Relaxed point defects in BaSrTi2O6 (R3m)

Each is one defect in a periodic cell, named by the atoms that it adds and removes. Nearby atoms may have rearranged, and its site needn't be the most stable one. Unless it was free, the lattice is the bulk crystal's, which may come from another functional.

One interstitial Na atom (Ba13NaO78Sr13Ti26, charge +1), relaxed in r2SCAN:
131
Lattice="11.2075 -3.2353 4.5926 8.4056 1.6177 -9.1852 2.8019 8.0883 9.1852" pbc="T T T"
O 9.825 2.449 -6.966
Ti 8.417 1.586 -5.723
O 7.017 0.834 -4.659
O 9.802 0.819 -4.677
O 12.614 0.804 -4.698
O 15.406 0.833 -4.655
O 8.411 3.264 -4.696
Ba 11.237 3.222 -4.64
Ti 8.5 4.793 -3.46
Ti 11.228 -0.015 -3.418
Ti 16.822 -0.01 -3.415
O 12.617 -0.774 -2.364
O 15.422 -0.784 -2.366
O 18.202 -0.798 -2.378
O 5.577 1.636 -2.371
O 11.206 1.611 -2.386
O 16.851 1.622 -2.363
O 9.84 4.032 -2.403
O 12.619 4.056 -2.401
Sr 8.422 1.598 -2.292
Sr 14.024 1.624 -2.297
O 7.101 3.988 -2.333
Sr 11.206 6.485 -2.324
Ti 16.834 3.218 -1.164
Ti 14.03 -1.62 -1.13
Ti 5.634 3.147 -1.108
Ti 11.214 3.192 -1.144
O 15.347 2.442 -0.188
O 16.773 4.922 -0.18
Ba 13.847 4.956 -0.181
O 2.8 0.025 -0.1
O 8.423 -0.016 -0.066
O 4.203 2.432 -0.111
O 7.003 2.387 -0.073
O 9.803 2.423 -0.108
O 12.584 2.415 -0.118
O 11.195 4.862 -0.087
O 9.831 7.327 -0.061
O 12.61 7.315 -0.079
Ba 5.615 -0.012 -0.021
Ba 11.214 -0.007 -0.026
O 14.024 -0.014 -0.047
Ba 16.826 0.02 -0.01
O 18.146 2.476 0.006
O 5.666 4.794 0.016
Ba 8.49 4.809 0.032
Ti 2.813 1.615 1.179
Ti 8.427 1.591 1.186
Ti 14.002 1.584 1.167
Ti 11.215 6.477 1.189
Ti 16.836 6.493 1.163
Na 15.679 3.895 1.345
O 11.199 -1.621 2.216
O 4.208 0.819 2.2
O 7.041 0.812 2.23
O 9.825 0.833 2.215
O 12.65 0.785 2.214
O 15.466 0.957 2.217
O 2.819 3.242 2.205
O 8.415 3.234 2.225
O 13.846 3.259 2.188
O 18.125 5.569 2.218
O 9.805 5.701 2.233
O 12.57 5.702 2.237
O 15.325 5.81 2.18
O 11.203 8.108 2.239
Sr 8.432 -1.603 2.3
Sr 14.013 -1.628 2.303
Sr 5.629 3.225 2.288
Sr 11.235 3.231 2.304
O 19.715 3.203 2.266
O 6.994 5.693 2.265
Sr 8.421 8.082 2.305
Sr 14.027 8.076 2.292
Sr 17.346 2.927 2.684
Ti 5.624 -0.017 3.47
Ti 11.223 0 3.483
Ti 8.428 4.841 3.488
Ti 14.005 4.856 3.481
Ti 19.702 4.879 3.484
O 15.476 4.019 4.364
O 9.821 -0.787 4.506
O 12.607 -0.79 4.511
O 5.604 1.63 4.481
O 11.232 1.637 4.493
Ba 14.044 1.63 4.55
O 4.201 4.057 4.47
O 7.014 4.057 4.494
O 9.813 4.054 4.511
O 8.418 6.478 4.536
O 14.02 6.453 4.546
O 19.612 6.504 4.493
Ba 11.231 -3.216 4.572
Ba 8.422 1.619 4.563
O 18.3 4.045 4.595
O 12.639 4.07 4.555
Ba 5.608 6.474 4.581
Ba 11.212 6.473 4.587
Ba 16.823 6.451 4.552
Ti 5.621 3.223 5.726
Ti 11.23 3.229 5.774
Ti 16.847 3.229 5.816
Ti 8.415 8.065 5.757
O 6.994 2.448 6.76
O 9.833 2.407 6.814
O 12.6 2.439 6.816
O 15.393 2.488 6.812
O 11.187 4.846 6.828
O 5.594 4.864 6.791
O 16.786 4.863 6.804
O 4.18 7.307 6.808
O 7 7.327 6.8
O 9.794 7.311 6.829
O 12.623 7.286 6.82
Sr 11.234 -0.009 6.879
Sr 8.402 4.841 6.901
Sr 14.005 4.857 6.914
Ti 14.032 1.625 8.044
Ti 5.619 6.5 8.055
Ti 11.224 6.463 8.066
O 12.602 0.801 9.084
O 13.998 3.219 9.126
O 7 5.713 9.067
O 9.824 5.67 9.131
O 12.611 5.656 9.087
O 15.41 5.664 9.097
O 18.217 5.665 9.074
Ba 11.199 3.222 9.177
Ti 14.033 4.868 10.346
O 12.588 4.077 11.418
O 8.457 6.473 11.408
